Relaxed structures from a DFT study of the asymmetric 45.0° tilt grain boundary about [110], (-2 2 7)/(-5 5 3) in CsCl-type RuAl

They can include metastable forms and reference structures, such as a clean host or a free molecule. Learned potentials proposed many of the starting structures, and made any amorphous part.

A form of the boundary (248 Al and 248 Ru atoms), relaxed in r2SCAN:
496
Lattice="8.4373 0 0.0013 2.1093 16.0635 0.0075 4.2151 -5.1236 49.1703" pbc="T T T"
Al 1.055 8.032 0
Al 5.273 8.032 0
Ru 3.166 3.513 0.202
Ru 7.381 3.514 0.2
Al 3.164 15.077 0.395
Al 7.383 15.079 0.397
Ru 5.274 10.573 0.586
Ru 9.491 10.572 0.589
Al 3.165 6.053 0.789
Al 7.382 6.052 0.789
Ru 1.055 1.539 0.996
Ru 5.274 1.544 0.991
Al 5.274 13.109 1.182
Al 9.491 13.116 1.17
Ru 3.163 8.597 1.371
Ru 7.384 8.596 1.374
Al 1.055 4.077 1.573
Al 5.274 4.077 1.579
Ru 5.272 15.641 1.777
Ru 9.494 15.643 1.777
Al 3.167 11.136 1.963
Al 7.381 11.139 1.959
Ru 5.275 6.615 2.16
Ru 9.491 6.616 2.156
Al 3.164 2.101 2.375
Al 7.384 2.103 2.373
Ru 3.163 13.672 2.564
Ru 7.383 13.671 2.565
Al 5.271 9.161 2.74
Al 9.495 9.158 2.752
Ru 3.166 4.637 2.952
Ru 7.382 4.636 2.952
Al 1.056 0.135 3.177
Al 5.273 0.136 3.162
Ru 5.276 11.695 3.346
Ru 9.49 11.707 3.326
Al 3.159 7.188 3.526
Al 7.389 7.185 3.529
Ru 1.056 2.675 3.745
Ru 5.274 2.668 3.754
Al 5.271 14.235 3.946
Al 9.495 14.239 3.947
Ru 3.171 9.725 4.122
Ru 7.377 9.729 4.121
Al 5.275 5.205 4.33
Al 9.492 5.212 4.321
Ru 3.169 0.694 4.554
Ru 7.378 0.696 4.553
Al 3.163 12.26 4.724
Al 7.386 12.264 4.736
Ru 5.274 7.751 4.894
Ru 9.493 7.751 4.917
Al 3.167 3.221 5.135
Al 7.382 3.223 5.135
Ru 7.382 14.801 5.34
Ru 3.165 14.794 5.362
Al 5.277 10.28 5.515
Al 9.49 10.322 5.454
Ru 3.16 5.783 5.679
Ru 7.39 5.782 5.684
Al 1.056 1.278 5.913
Al 5.274 1.255 5.948
Ru 5.263 12.828 6.099
Ru 9.505 12.837 6.1
Al 3.188 8.298 6.29
Al 7.36 8.294 6.285
Ru 5.274 3.792 6.495
Ru 9.495 3.806 6.483
Al 5.285 15.351 6.746
Al 9.481 15.353 6.746
Ru 3.161 10.837 6.883
Ru 7.388 10.827 6.885
Al 5.274 6.358 7.047
Al 9.496 6.333 7.098
Ru 3.163 1.809 7.335
Ru 7.385 1.808 7.333
Al 3.166 13.364 7.543
Al 7.383 13.388 7.477
Ru 9.493 8.928 7.571
Ru 5.274 8.87 7.694
Al 3.127 4.402 7.792
Al 7.424 4.395 7.792
Ru 1.056 -0.106 8.098
Ru 5.273 -0.153 8.163
Al 5.234 11.414 8.216
Al 9.53 11.432 8.224
Ru 3.196 6.887 8.477
Ru 7.358 6.878 8.475
Al 5.275 2.308 8.715
Al 9.493 2.37 8.695
Ru 5.288 13.912 8.898
Ru 9.478 13.915 8.899
Ru 5.276 4.831 9.143
Al 7.384 9.323 9.112
Al 3.162 9.36 9.078
Ru 9.494 4.901 9.359
Ru 7.378 11.801 9.539
Al 3.171 0.426 9.639
Al 7.378 0.427 9.635
Al 9.502 7.634 9.57
Ru 3.167 11.857 9.814
Ru 3.166 3.039 9.908
Ru 7.384 3.036 9.909
Al 5.27 7.428 9.908
Al 3.166 14.664 10.138
Al 7.381 14.483 10.242
Ru 5.269 9.991 10.366
Ru 9.494 10.027 10.377
Al 3.376 5.424 10.531
Al 7.179 5.419 10.53
Al 5.587 12.396 10.994
Al 9.15 12.419 11.015
Ru 5.276 1.117 11.113
Ru 9.495 1.157 11.105
Ru 3.096 7.846 11.417
Ru 7.449 7.84 11.408
Al 9.499 6.217 11.507
Ru 5.239 14.748 11.682
Ru 9.529 14.765 11.675
Ru 3.155 12.869 11.929
Ru 5.277 4.081 12.018
Al 3.206 2.566 12.157
Al 7.349 2.564 12.158
Ru 9.496 3.931 12.224
Ru 7.375 10.62 12.299
Al 5.302 8.903 12.445
Al 9.467 8.954 12.485
Ru 3.173 10.379 12.696
Al 5.276 -0.686 12.866
Al 9.494 -0.658 12.876
Al 3.167 5.474 13.16
Al 7.391 5.463 13.161
Ru 3.171 0.572 13.418
Ru 7.382 0.573 13.422
Ru 5.288 6.756 13.519
Al 5.261 11.702 13.518
Al 9.515 11.684 13.528
Ru 9.487 6.833 13.737
Ru 7.392 13.103 13.823
Al 9.497 1.939 13.912
Al 5.276 1.993 13.86
Al 3.201 8.189 14.197
Al 7.356 8.212 14.181
Ru 3.168 13.174 14.258
Ru 3.168 3.331 14.468
Ru 7.386 3.328 14.47
Al 5.354 14.481 14.689
Al 9.422 14.48 14.693
Ru 5.288 9.573 14.792
Ru 9.488 9.567 14.831
Al 9.496 4.643 15.01
Al 5.279 4.673 14.994
Ru 9.496 -0.276 15.306
Ru 5.278 -0.184 15.3
Al 7.388 10.956 15.328
Al 3.169 10.874 15.395
Ru 3.171 6.037 15.617
Ru 7.385 6.039 15.617
Al 3.156 1.152 15.895
Al 7.4 1.151 15.9
Ru 5.271 12.301 15.955
Ru 9.506 12.303 15.963
Al 5.281 7.38 16.118
Al 9.496 7.398 16.24
Ru 5.278 2.52 16.402
Ru 9.497 2.507 16.42
Al 7.387 13.64 16.52
Ru 7.379 8.778 16.729
Ru 3.179 8.751 16.76
Al 11.607 13.672 16.759
Al 3.173 3.863 17.006
Al 7.383 3.865 17.004
Ru 3.19 -1.046 17.223
Ru 7.366 -1.046 17.225
Al 5.282 10.123 17.349
Al 9.494 10.12 17.364
Ru 5.279 5.238 17.565
Ru 9.495 5.219 17.571
Al 5.278 0.347 17.808
Al 9.496 0.322 17.808
Ru 7.388 11.49 17.915
Ru 11.606 11.461 17.95
Al 3.162 6.584 18.147
Al 7.394 6.597 18.138
Ru 3.165 1.688 18.394
Ru 7.39 1.689 18.395
Al 5.275 12.825 18.532
Al 9.5 12.825 18.538
Ru 5.277 7.935 18.706
Ru 9.497 7.946 18.744
Al 5.278 3.05 18.933
Al 9.496 3.048 18.944
Ru 5.278 -1.87 19.118
Ru 9.497 -1.857 19.196
Al 3.172 9.294 19.305
Al 7.383 9.304 19.282
Ru 3.171 4.406 19.531
Ru 7.384 4.41 19.529
Al 3.176 -0.498 19.741
Al 7.379 -0.498 19.741
Ru 5.281 10.654 19.895
Ru 9.492 10.655 19.902
Al 5.278 5.769 20.099
Al 9.496 5.763 20.097
Ru 5.278 0.867 20.324
Ru 9.495 0.861 20.325
Al 7.387 12.016 20.471
Al 11.605 12.004 20.486
Ru 3.168 7.118 20.683
Ru 7.387 7.126 20.676
Al 3.166 2.225 20.907
Al 7.388 2.227 20.907
Ru 5.277 13.374 21.075
Ru 9.495 13.375 21.08
Al 5.276 8.476 21.251
Al 9.497 8.48 21.27
Ru 5.277 3.585 21.469
Ru 9.495 3.585 21.474
Al 5.276 -1.325 21.659
Al 9.496 -1.317 21.699
Ru 7.384 9.838 21.836
Ru 11.606 9.835 21.847
Al 3.168 4.942 22.06
Al 7.385 4.945 22.057
Ru 3.171 0.041 22.263
Ru 7.382 0.04 22.264
Al 5.277 11.195 22.431
Al 9.495 11.195 22.439
Ru 5.277 6.303 22.631
Ru 9.495 6.301 22.632
Al 5.277 1.406 22.848
Al 9.495 1.403 22.85
Ru 7.386 12.561 23.016
Ru 11.604 12.557 23.024
Al 7.386 7.66 23.212
Al 11.603 7.659 23.215
Ru 3.166 2.762 23.427
Ru 7.386 2.764 23.428
Al 3.166 -2.142 23.612
Al 7.386 -2.143 23.617
Ru 5.276 9.017 23.791
Ru 9.494 9.018 23.798
Al 5.275 4.123 24.004
Al 9.495 4.122 24.006
Ru 5.276 -0.781 24.198
Ru 9.494 -0.778 24.212
Al 7.385 10.378 24.375
Al 11.602 10.378 24.379
Ru 3.166 5.481 24.586
Ru 7.385 5.481 24.586
Al 3.167 0.584 24.793
Al 7.384 0.584 24.797
Ru 5.275 11.74 24.96
Ru 9.493 11.743 24.974
Al 5.274 6.839 25.166
Al 9.494 6.839 25.168
Ru 5.275 1.943 25.374
Ru 9.493 1.944 25.381
Al 7.383 13.105 25.555
Al 11.603 13.104 25.56
Ru 7.383 8.198 25.743
Ru 11.603 8.2 25.745
Al 3.166 3.303 25.957
Al 7.383 3.302 25.96
Ru 3.165 -1.596 26.148
Ru 7.383 -1.599 26.156
Al 5.274 9.559 26.322
Al 9.492 9.556 26.324
Ru 5.274 4.661 26.54
Ru 9.492 4.659 26.541
Al 5.274 -0.233 26.733
Al 9.492 -0.233 26.741
Ru 7.387 10.922 26.908
Ru 11.598 10.921 26.909
Al 7.384 6.017 27.115
Al 11.601 6.02 27.112
Ru 3.163 1.127 27.325
Ru 7.385 1.124 27.336
Al 5.273 12.279 27.473
Al 9.493 12.287 27.513
Ru 5.274 7.377 27.697
Ru 9.492 7.377 27.703
Al 5.272 2.482 27.902
Al 9.493 2.485 27.921
Ru 5.274 -2.414 28.092
Ru 9.492 -2.412 28.096
Al 7.381 8.735 28.265
Al 11.603 8.736 28.265
Ru 7.382 3.836 28.496
Ru 11.601 3.844 28.489
Al 7.382 -1.054 28.701
Al 3.164 -1.042 28.686
Ru 5.274 10.1 28.847
Ru 9.491 10.094 28.848
Al 5.273 5.199 29.075
Al 9.491 5.193 29.073
Ru 5.277 0.307 29.269
Ru 9.488 0.308 29.277
Al 7.39 11.46 29.431
Al 11.593 11.46 29.431
Ru 7.385 6.551 29.643
Ru 11.598 6.556 29.641
Al 7.386 1.657 29.89
Al 11.597 1.668 29.867
Ru 5.273 12.818 29.976
Ru 9.491 12.831 30.054
Al 5.273 7.914 30.228
Al 9.491 7.912 30.239
Ru 5.272 3.016 30.428
Ru 9.492 3.027 30.466
Al 5.269 -1.863 30.634
Al 9.494 -1.863 30.64
Ru 7.379 9.273 30.777
Ru 11.604 9.274 30.778
Al 7.375 4.365 31.034
Al 11.607 4.378 31.025
Ru 3.163 -0.499 31.222
Ru 7.381 -0.528 31.257
Al 5.273 10.639 31.364
Al 9.491 10.615 31.364
Ru 5.274 5.743 31.601
Ru 9.49 5.724 31.607
Al 5.275 0.842 31.808
Al 9.487 0.838 31.823
Ru 7.404 12.008 31.947
Ru 11.579 12.008 31.948
Al 7.386 7.097 32.168
Al 11.596 7.099 32.166
Al 3.162 -2.71 32.413
Ru 7.39 2.184 32.443
Ru 11.59 2.211 32.412
Al 7.382 -2.679 32.652
Ru 9.491 8.442 32.77
Ru 5.272 8.455 32.752
Al 5.274 3.564 32.932
Al 9.488 3.582 33.053
Ru 5.263 -1.341 33.209
Ru 9.498 -1.339 33.217
Al 7.369 9.811 33.272
Al 11.613 9.81 33.277
Ru 7.384 4.922 33.555
Ru 11.598 4.925 33.555
Al 7.381 0.006 33.844
Al 11.6 0.087 33.777
Ru 9.491 11.146 33.872
Ru 5.273 11.238 33.866
Al 5.273 6.319 34.162
Al 9.49 6.289 34.178
Ru 5.281 1.394 34.341
Ru 9.481 1.389 34.38
Al 5.348 -3.518 34.479
Al 9.415 -3.519 34.483
Ru 7.383 7.634 34.702
Ru 11.601 7.631 34.704
Ru 11.601 -2.212 34.914
Al 7.413 2.75 34.991
Al 11.568 2.773 34.975
Ru 7.377 -2.141 35.349
Al 5.272 9.023 35.26
Al 9.493 8.968 35.312
Ru 5.282 4.129 35.435
Al 5.254 -0.723 35.644
Al 9.508 -0.74 35.654
Ru 9.481 4.206 35.653
Ru 7.387 10.389 35.75
Ru 11.598 10.39 35.754
Al 7.378 5.499 36.011
Al 11.602 5.488 36.012
Al 5.275 11.619 36.296
Al 9.493 11.647 36.306
Ru 11.596 0.583 36.476
Al 5.302 2.008 36.687
Al 9.467 2.059 36.727
Ru 7.394 0.342 36.873
Ru 5.273 7.031 36.948
Al 7.42 8.398 37.014
Al 11.563 8.396 37.015
Ru 11.614 -1.907 37.243
Ru 9.492 6.88 37.154
Ru 5.24 -3.803 37.496
Ru 9.53 -3.786 37.49
Al 5.27 4.745 37.665
Ru 7.32 3.122 37.764
Ru 11.673 3.116 37.755
Ru 5.274 9.805 38.067
Ru 9.494 9.844 38.059
Al 5.619 -1.457 38.157
Al 9.182 -1.434 38.178
Al 7.59 5.543 38.642
Al 11.393 5.537 38.641
Ru 5.275 0.935 38.795
Ru 9.5 0.971 38.806
Al 7.389 -3.521 38.93
Al 11.603 -3.702 39.034
Al 9.499 3.534 39.264
Ru 7.385 7.926 39.263
Ru 11.603 7.923 39.264
Ru 11.602 -0.895 39.358
Al 7.391 10.535 39.537
Al 11.598 10.536 39.533
Ru 7.391 -0.839 39.633
Al 5.267 3.328 39.602
Ru 5.275 6.061 39.813
Ru 9.493 6.13 40.029
Al 7.385 1.639 40.06
Al 11.608 1.602 40.094
Ru 5.291 -2.954 40.273
Ru 9.481 -2.95 40.274
Al 5.276 8.592 40.476
Al 9.494 8.654 40.456
Ru 7.411 4.083 40.697
Ru 11.573 4.075 40.695
Al 5.239 -0.47 40.948
Al 9.535 -0.452 40.955
Ru 9.496 11.115 41.009
Ru 13.713 11.068 41.074
Al 7.345 6.567 41.38
Al 11.642 6.56 41.38
Ru 9.495 2.092 41.478
Al 11.603 -2.403 41.629
Ru 5.276 2.034 41.601
Al 7.386 -2.426 41.695
Ru 7.384 9.154 41.838
Ru 11.606 9.153 41.837
Al 5.273 4.629 42.074
Al 9.495 4.604 42.125
Ru 7.381 0.135 42.287
Ru 11.608 0.125 42.289
Al 5.288 -4.391 42.426
Al 9.484 -4.389 42.426
Ru 5.275 7.156 42.689
Ru 9.495 7.17 42.677
Al 7.409 2.668 42.886
Al 11.581 2.664 42.882
Ru 5.264 -1.876 43.071
Ru 9.506 -1.866 43.073
Al 9.495 9.707 43.224
Al 13.713 9.684 43.259
Ru 7.379 5.18 43.488
Ru 11.609 5.179 43.493
Al 5.279 0.64 43.718
Al 9.492 0.682 43.657
Ru 7.387 -3.839 43.832
Ru 11.604 -3.833 43.81
Al 7.387 7.739 44.037
Al 11.602 7.741 44.037
Ru 5.276 3.21 44.255
Ru 9.495 3.211 44.278
Al 7.384 -1.302 44.436
Al 11.606 -1.298 44.448
Ru 7.391 10.265 44.619
Ru 11.6 10.268 44.618
Al 9.494 5.756 44.842
Al 5.277 5.75 44.851
Ru 11.598 1.237 45.05
Ru 7.392 1.233 45.051
Al 5.274 -3.277 45.225
Al 9.498 -3.273 45.226
Ru 9.495 8.294 45.418
Ru 13.714 8.287 45.427
Al 7.38 3.777 45.642
Al 11.61 3.774 45.646
Ru 5.279 -0.745 45.846
Ru 9.493 -0.733 45.826
Al 9.496 10.826 46.01
Al 13.713 10.827 45.995
Ru 7.387 6.326 46.22
Ru 11.603 6.325 46.22
Al 5.274 1.804 46.42
Al 9.498 1.801 46.432
Ru 7.386 -2.709 46.607
Ru 11.606 -2.71 46.608
Al 7.385 8.858 46.799
Al 11.605 8.861 46.797
Ru 5.278 4.345 47.016
Ru 9.494 4.346 47.012
Al 7.389 -0.177 47.213
Al 11.602 -0.174 47.209
Ru 5.275 -4.681 47.395
Ru 9.497 -4.679 47.395
Al 9.495 6.885 47.593
Al 13.715 6.885 47.599
Ru 7.385 2.366 47.798
Ru 11.606 2.365 47.801
Al 5.278 -2.154 48.002
Al 9.495 -2.148 47.99
Ru 9.495 9.418 48.181
Ru 13.714 9.423 48.176
Al 7.387 4.91 48.383
Al 11.604 4.909 48.383
Ru 5.278 0.39 48.583
Ru 9.495 0.389 48.586
Al 7.386 -4.117 48.775
Al 11.605 -4.115 48.777
Ru 7.389 7.447 48.972
Ru 11.603 7.449 48.97
